Relaxed structures from a DFT study of an interstitial N2 molecule in amorphous Ga-Zn oxide (Ga:Zn = 1:5)

They can include metastable forms and reference structures, such as a clean host or a free molecule. Learned potentials proposed many of the starting structures, and made any amorphous part.

A periodic cell (Ga12N2O78Zn60), relaxed in r2SCAN:
152
Lattice="12.4148 0 0 0 12.4148 0 0 0 12.4148" pbc="T T T"
Zn 11.003 8.304 0.245
Ga 0.401 11.475 0.223
Zn 9.061 6.038 0.754
N 3.139 8.077 0.763
Zn 10.69 1.437 0.91
O 1.63 4.814 0.97
O 9.232 7.947 1.03
N 2.491 8.879 1.127
O 4.622 5.23 1.247
Zn 7.574 9.455 1.225
Zn 5.396 0.282 1.254
O 10.916 5.088 1.316
O 3.534 0.589 1.399
O 12.395 7.863 1.429
O 5.978 8.244 1.385
O 9.746 12.205 1.552
Zn 6.759 3.35 1.669
O 7.583 5.179 1.675
Zn 0.397 6.097 1.771
O 6.348 11.062 1.802
O 6.803 1.455 1.949
Zn 6.013 6.411 2.018
O 0.655 11.259 2.062
Ga 3.039 5.015 2.17
Zn 0.39 9.36 2.519
Zn 7.868 12.164 2.487
Zn 2.754 11.747 2.587
O 11.371 2.141 2.651
Ga 11.18 4.002 2.838
Zn 5.346 9.739 2.845
Zn 9.395 8.265 2.939
O 2.43 6.527 3.003
Zn 0.237 0.63 3.069
O 8.525 10.138 3.083
Zn 10.281 11.12 3.237
O 3.614 3.71 3.361
O 3.579 10.237 3.367
O 0.202 4.891 3.549
Zn 8.249 4.906 3.54
O 10.954 9.299 3.532
O 1.98 0.703 3.797
O 6.731 3.668 3.787
O 5.303 6.082 3.918
O 8.495 6.824 3.948
Zn 6.68 1.69 3.985
O 9.808 3.888 4.05
O 8.355 0.722 4.226
Zn 10.127 1.566 4.248
Ga 3.109 2.066 4.183
O 0.993 8.706 4.31
Ga 5.111 4.226 4.445
Zn 0.9 6.687 4.358
O 11.347 12.288 4.354
Zn 3.592 6.822 4.527
O 6.211 9.018 4.503
O 4.847 1.643 4.616
Zn 6.701 7.161 4.799
Zn 2.586 9.674 4.865
Zn 7.911 9.925 4.922
Ga 11.734 8.884 5.143
Zn 0.918 4.173 5.221
O 11.544 7.076 5.424
O 2.212 2.847 5.61
Zn 9.56 6.985 5.566
O 2.15 5.808 5.701
Zn 0.138 11.737 5.823
O 3.589 8.243 5.867
Zn 10.374 3.926 5.973
Zn 5.108 9.406 6.047
O 10.075 2.055 6.226
O 4.796 4.237 6.231
O 8.971 8.717 6.229
Zn 8.46 0.702 6.323
O 1.762 10.615 6.395
O 7.969 11.154 6.417
Zn 5.033 1.112 6.455
O 11.574 10.051 6.541
O 5.058 11.363 6.486
O 6.871 6.578 6.636
O 12.145 4.233 6.744
O 9.702 5.523 6.816
Zn 2.982 4.356 6.931
O 6.834 1.493 7.01
O 0.292 0.692 7.128
Zn 2.563 7.142 7.145
Zn 1.791 1.833 7.246
Zn 11.838 6.15 7.156
Zn 9.727 10.347 7.24
Zn 3.228 11.408 7.299
O 3.449 0.909 7.549
Zn 5.432 5.582 7.489
Ga 11.08 1.291 7.624
Zn 8.1 5.296 7.604
Zn 7.679 8.121 7.587
Ga 6.54 11.18 7.587
Zn 0.743 9.525 7.684
O 6.129 9.286 7.785
O 9.839 12.371 7.789
O 0.81 7.525 7.852
O 3.745 6.061 8.231
O 1.957 3.497 8.386
Zn 6.723 2.645 8.515
O 6.783 4.658 8.736
Zn 0.049 3.961 8.802
O 11.628 5.786 9.127
O 11.427 2.217 9.229
O 9.598 9.959 9.236
O 3.691 10.936 9.186
O 8.311 7.316 9.294
Zn 4.97 9.402 9.34
O 6.954 11.711 9.278
Zn 4.026 0.443 9.439
Zn 8.856 11.887 9.38
O 5.049 2.15 9.509
O 0.658 9.389 9.63
Zn 3.311 2.985 9.664
Ga 0.33 7.317 9.729
Zn 9.987 6.445 9.952
Zn 3.55 6.618 10.042
O 7.947 2.278 10.091
Zn 7.151 6.019 10.198
Zn 11.246 9.766 10.192
Zn 8.22 9.075 10.301
Zn 9.866 1.88 10.369
Zn 2.409 9.946 10.419
O 2.438 1.366 10.503
O 3.746 8.482 10.555
O 1.65 6.489 10.711
Zn 0.55 1.733 10.764
O 11.183 7.798 10.774
O 6.34 9.221 10.754
O 9.848 0.049 10.894
Zn 6.235 1.71 11.009
O 0.342 3.762 11.022
O 3.431 4.386 11.04
O 5.492 6.286 11.102
Zn 6.502 11.115 11.178
O 8.846 5.467 11.268
Zn 8.193 3.66 11.465
O 5.348 0.132 11.637
Ga 1.721 4.863 11.559
O 1.975 11.143 11.825
Zn 3.067 0.364 12.021
Ga 4.991 4.718 11.953
Zn 5.257 8.119 11.95
O 8.276 10.326 12.01
O 6.296 3.426 12.115
Zn 11.261 4.094 12.125
O 9.876 2.787 12.169
O 11.334 10.344 12.167
Ga 9.743 11.363 12.312
O 12.294 0.812 12.35

A periodic cell (Ga12N2O78Zn60), relaxed in HSE06:
152
Lattice="12.4148 0 0 0 12.4148 0 0 0 12.4148" pbc="T T T"
Zn 11.016 8.3 0.245
Ga 0.398 11.472 0.227
Zn 9.058 6.035 0.744
N 3.133 8.07 0.766
Zn 10.686 1.431 0.913
O 1.642 4.817 0.966
O 9.247 7.936 1.026
N 2.491 8.869 1.128
O 4.626 5.223 1.248
Zn 7.565 9.473 1.236
Zn 5.405 0.287 1.258
O 10.924 5.076 1.314
O 3.544 0.586 1.401
O 12.4 7.856 1.43
O 5.979 8.25 1.38
O 9.743 12.199 1.546
Zn 6.736 3.362 1.673
O 7.586 5.183 1.676
Zn 0.396 6.086 1.768
O 6.354 11.072 1.825
O 6.804 1.468 1.955
Zn 6.013 6.417 2.011
O 0.645 11.255 2.06
Ga 3.043 5.016 2.168
Zn 0.385 9.354 2.524
Zn 7.872 12.181 2.49
O 11.366 2.144 2.649
Zn 2.757 11.763 2.599
Ga 11.181 4 2.836
Zn 9.396 8.262 2.929
Zn 5.341 9.756 2.86
O 2.428 6.517 3.005
Zn 0.235 0.631 3.069
O 8.531 10.13 3.086
Zn 10.287 11.113 3.229
O 3.623 3.717 3.36
O 3.574 10.248 3.38
O 0.195 4.894 3.547
Zn 8.255 4.907 3.533
O 10.953 9.295 3.535
O 1.979 0.732 3.78
O 6.723 3.683 3.786
O 5.303 6.098 3.915
Zn 6.677 1.707 3.983
O 9.814 3.896 4.045
O 8.497 6.824 3.953
O 8.35 0.727 4.228
Ga 3.118 2.075 4.182
Zn 10.128 1.557 4.254
O 0.985 8.704 4.314
O 11.349 12.285 4.349
Ga 5.111 4.251 4.438
Zn 0.897 6.688 4.363
Zn 3.588 6.826 4.524
O 6.213 9.023 4.511
O 4.842 1.621 4.608
Zn 6.708 7.167 4.797
Zn 2.574 9.672 4.869
Zn 7.913 9.922 4.925
Ga 11.73 8.881 5.14
Zn 0.919 4.176 5.217
O 11.54 7.081 5.43
O 2.215 2.853 5.601
Zn 9.561 6.981 5.571
O 2.146 5.81 5.699
Zn 0.125 11.739 5.839
O 3.584 8.248 5.864
Zn 10.376 3.926 5.969
Zn 5.114 9.394 6.056
O 10.077 2.056 6.226
O 4.79 4.249 6.216
O 8.967 8.711 6.233
Zn 8.455 0.703 6.328
Zn 5.037 1.089 6.443
O 1.759 10.617 6.403
O 7.972 11.149 6.423
O 11.572 10.046 6.534
O 5.061 11.351 6.501
O 6.86 6.581 6.636
O 12.145 4.235 6.736
O 9.696 5.515 6.814
Zn 2.979 4.354 6.922
O 6.831 1.503 7.002
O 0.284 0.706 7.125
Zn 2.566 7.137 7.141
Zn 1.795 1.834 7.234
Zn 11.841 6.147 7.156
Zn 9.728 10.342 7.242
Zn 3.228 11.406 7.304
O 3.447 0.904 7.538
Zn 5.428 5.569 7.492
Ga 11.075 1.298 7.625
Zn 8.083 5.298 7.578
Zn 7.676 8.116 7.589
Ga 6.547 11.163 7.588
Zn 0.734 9.519 7.68
O 6.128 9.281 7.792
O 9.841 12.377 7.786
O 0.814 7.523 7.854
O 3.746 6.068 8.231
O 1.961 3.493 8.383
Zn 6.72 2.633 8.521
O 6.785 4.655 8.727
Zn 0.047 3.955 8.796
O 11.63 5.787 9.126
O 11.416 2.224 9.224
O 9.602 9.954 9.238
O 3.685 10.938 9.191
O 8.309 7.318 9.298
O 6.963 11.703 9.269
Zn 4.007 0.453 9.425
Zn 4.968 9.418 9.352
Zn 8.868 11.875 9.373
O 5.042 2.151 9.507
O 0.657 9.383 9.623
Zn 3.304 2.987 9.679
Ga 0.331 7.312 9.724
Zn 9.989 6.451 9.952
Zn 3.546 6.62 10.043
O 7.945 2.278 10.093
Zn 7.158 6.005 10.189
Zn 11.251 9.759 10.198
Zn 8.218 9.075 10.305
Zn 9.864 1.873 10.372
Zn 2.404 9.942 10.42
O 2.448 1.363 10.517
O 3.747 8.479 10.556
O 1.644 6.484 10.707
Zn 0.564 1.736 10.786
O 11.192 7.794 10.772
O 6.339 9.237 10.755
O 9.832 0.046 10.9
Zn 6.219 1.726 11.01
O 0.353 3.759 11.031
O 3.434 4.396 11.043
O 5.505 6.282 11.105
Zn 6.516 11.13 11.17
O 8.851 5.455 11.26
Zn 8.196 3.649 11.469
O 5.36 0.138 11.646
Ga 1.725 4.864 11.558
O 1.966 11.137 11.828
Zn 5.272 8.119 11.938
Zn 3.081 0.338 12.026
Ga 4.992 4.726 11.953
O 8.278 10.325 12.015
O 6.295 3.437 12.117
Zn 11.261 4.083 12.124
O 9.879 2.781 12.168
O 11.332 10.347 12.165
Ga 9.742 11.358 12.31
O 12.287 0.803 12.35
